Relaxed surfaces of MoNb2BC2 (Cmcm)

Miller indices refer to the conventional cell with roughly a = 3.2 Å, b = 26.6 Å, c = 3.1 Å. A slab's termination, or an adsorbate's site, needn't be the most stable one. Unless it was free, the lattice is the bulk crystal's, which may come from another functional.

A (010) slab (2 B, 4 C, 2 Mo and 4 Nb atoms), relaxed in r2SCAN:
12
Lattice="3.1492 0 0 0 3.1707 0 0 0 25.72" pbc="T T F"
C 2.362 1.585 7.373
Nb 0.787 0 7.511
C 0.787 0 9.545
Nb 2.362 1.585 9.643
Mo 0.787 0 11.636
B 2.362 1.585 12.353
B 0.787 1.585 13.367
Mo 2.362 0 14.084
Nb 0.787 1.585 16.077
C 2.362 0 16.175
Nb 2.362 0 18.209
C 0.787 1.585 18.347

A (010) slab with H added as an adsorbate (8 B, 16 C, 1 H, 8 Mo and 16 Nb atoms), relaxed in r2SCAN with the first 32 atoms held:
49
Lattice="0 6.3414 0 -6.2984 -3.1707 0 0 0 25.72" pbc="T T F"
C -3.936 -1.585 6.123
C -3.936 1.585 6.123
C -0.787 1.585 6.123
C -0.787 4.756 6.123
Nb -5.511 0 6.261
Nb -2.362 0 6.261
Nb -5.511 3.171 6.261
Nb -2.362 3.171 6.261
C -5.511 0 8.295
C -2.362 0 8.295
C -5.511 3.171 8.295
C -2.362 3.171 8.295
Nb -3.936 -1.585 8.393
Nb -3.936 1.585 8.393
Nb -0.787 1.585 8.393
Nb -0.787 4.756 8.393
Mo -5.511 0 10.386
Mo -2.362 0 10.386
Mo -5.511 3.171 10.386
Mo -2.362 3.171 10.386
B -3.936 -1.585 11.103
B -3.936 1.585 11.103
B -0.787 1.585 11.103
B -0.787 4.756 11.103
B -5.511 -1.585 12.117
B -5.511 1.585 12.117
B -2.362 1.585 12.117
B -2.362 4.756 12.117
Mo -3.936 0 12.834
Mo -0.787 0 12.834
Mo -3.936 3.171 12.834
Mo -0.787 3.171 12.834
Nb -5.543 -1.608 14.847
Nb -5.543 1.608 14.847
Nb -2.33 1.563 14.847
Nb -2.33 4.778 14.847
C -3.942 0 14.925
C -0.787 0 14.914
C -3.931 3.171 14.925
C -0.787 3.171 14.937
Nb -3.941 0 16.958
Nb -3.932 3.171 16.958
Nb -0.787 3.171 16.985
C -5.505 -1.577 17.088
Nb -0.787 0 17.124
C -5.505 1.577 17.088
C -2.368 1.594 17.088
C -2.368 4.747 17.088
H -0.787 0 18.958

A (010) slab with H added as an adsorbate (8 B, 16 C, 1 H, 8 Mo and 16 Nb atoms), relaxed in r2SCAN with the first 32 atoms held:
49
Lattice="0 6.3414 0 -6.2984 -3.1707 0 0 0 25.72" pbc="T T F"
C -3.936 -1.585 6.123
C -3.936 1.585 6.123
C -0.787 1.585 6.123
C -0.787 4.756 6.123
Nb -5.511 0 6.261
Nb -2.362 0 6.261
Nb -5.511 3.171 6.261
Nb -2.362 3.171 6.261
C -5.511 0 8.295
C -2.362 0 8.295
C -5.511 3.171 8.295
C -2.362 3.171 8.295
Nb -3.936 -1.585 8.393
Nb -3.936 1.585 8.393
Nb -0.787 1.585 8.393
Nb -0.787 4.756 8.393
Mo -5.511 0 10.386
Mo -2.362 0 10.386
Mo -5.511 3.171 10.386
Mo -2.362 3.171 10.386
B -3.936 -1.585 11.103
B -3.936 1.585 11.103
B -0.787 1.585 11.103
B -0.787 4.756 11.103
B -5.511 -1.585 12.117
B -5.511 1.585 12.117
B -2.362 1.585 12.117
B -2.362 4.756 12.117
Mo -3.936 0 12.834
Mo -0.787 0 12.834
Mo -3.936 3.171 12.834
Mo -0.787 3.171 12.834
Nb -5.511 1.586 14.817
Nb -2.36 1.583 14.814
Nb -2.364 4.754 14.814
Nb -5.511 -1.599 14.866
C -3.94 -0.003 14.915
C -0.795 -0.01 14.921
C -3.929 3.16 14.921
C -0.784 3.168 14.915
Nb -0.844 -0.039 16.949
Nb -3.88 3.132 16.949
Nb -3.933 0.033 16.951
Nb -0.791 3.204 16.951
C -5.511 1.599 17.083
C -2.372 1.595 17.103
C -2.351 4.765 17.103
C -5.511 -1.527 17.241
H -5.511 -2.194 18.172

A (010) slab (8 B, 16 C, 8 Mo and 16 Nb atoms), relaxed in HSE06+D4 with the first 32 atoms held:
48
Lattice="0 6.3414 0 -6.2984 -3.1707 0 0 0 25.72" pbc="T T F"
C -3.936 -1.585 6.123
C -3.936 1.585 6.123
C -0.787 1.585 6.123
C -0.787 4.756 6.123
Nb -5.511 0 6.261
Nb -2.362 0 6.261
Nb -5.511 3.171 6.261
Nb -2.362 3.171 6.261
C -5.511 0 8.295
C -2.362 0 8.295
C -5.511 3.171 8.295
C -2.362 3.171 8.295
Nb -3.936 -1.585 8.393
Nb -3.936 1.585 8.393
Nb -0.787 1.585 8.393
Nb -0.787 4.756 8.393
Mo -5.511 0 10.386
Mo -2.362 0 10.386
Mo -5.511 3.171 10.386
Mo -2.362 3.171 10.386
B -3.936 -1.585 11.103
B -3.936 1.585 11.103
B -0.787 1.585 11.103
B -0.787 4.756 11.103
B -5.511 -1.585 12.117
B -5.511 1.585 12.117
B -2.362 1.585 12.117
B -2.362 4.756 12.117
Mo -3.936 0 12.834
Mo -0.787 0 12.834
Mo -3.936 3.171 12.834
Mo -0.787 3.171 12.834
Nb -5.511 -1.585 14.787
Nb -5.511 1.585 14.787
Nb -2.362 1.585 14.787
Nb -2.362 4.756 14.787
C -3.936 0 14.885
C -0.787 0 14.885
C -3.936 3.171 14.885
C -0.787 3.171 14.885
Nb -3.936 0 16.894
Nb -0.787 0 16.894
Nb -3.936 3.171 16.894
Nb -0.787 3.171 16.894
C -5.511 -1.585 17.036
C -5.511 1.585 17.036
C -2.362 1.585 17.036
C -2.362 4.756 17.036

A (010) slab with H added as an adsorbate (8 B, 16 C, 1 H, 8 Mo and 16 Nb atoms), relaxed in HSE06+D4 with the first 32 atoms held:
49
Lattice="0 6.3414 0 -6.2984 -3.1707 0 0 0 25.72" pbc="T T F"
C -3.936 -1.585 6.123
C -3.936 1.585 6.123
C -0.787 1.585 6.123
C -0.787 4.756 6.123
Nb -5.511 0 6.261
Nb -2.362 0 6.261
Nb -5.511 3.171 6.261
Nb -2.362 3.171 6.261
C -5.511 0 8.295
C -2.362 0 8.295
C -5.511 3.171 8.295
C -2.362 3.171 8.295
Nb -3.936 -1.585 8.393
Nb -3.936 1.585 8.393
Nb -0.787 1.585 8.393
Nb -0.787 4.756 8.393
Mo -5.511 0 10.386
Mo -2.362 0 10.386
Mo -5.511 3.171 10.386
Mo -2.362 3.171 10.386
B -3.936 -1.585 11.103
B -3.936 1.585 11.103
B -0.787 1.585 11.103
B -0.787 4.756 11.103
B -5.511 -1.585 12.117
B -5.511 1.585 12.117
B -2.362 1.585 12.117
B -2.362 4.756 12.117
Mo -3.936 0 12.834
Mo -0.787 0 12.834
Mo -3.936 3.171 12.834
Mo -0.787 3.171 12.834
Nb -5.529 -1.602 14.808
Nb -5.529 1.602 14.808
Nb -2.344 1.569 14.808
Nb -2.344 4.773 14.808
C -3.941 0 14.89
C -0.787 0 14.872
C -3.932 3.171 14.89
C -0.787 3.171 14.894
Nb -3.941 0 16.905
Nb -3.932 3.171 16.905
Nb -0.787 3.171 16.919
C -5.504 -1.574 17.026
Nb -0.787 0 17.041
C -5.504 1.574 17.026
C -2.369 1.596 17.026
C -2.369 4.745 17.026
H -0.787 0 18.869
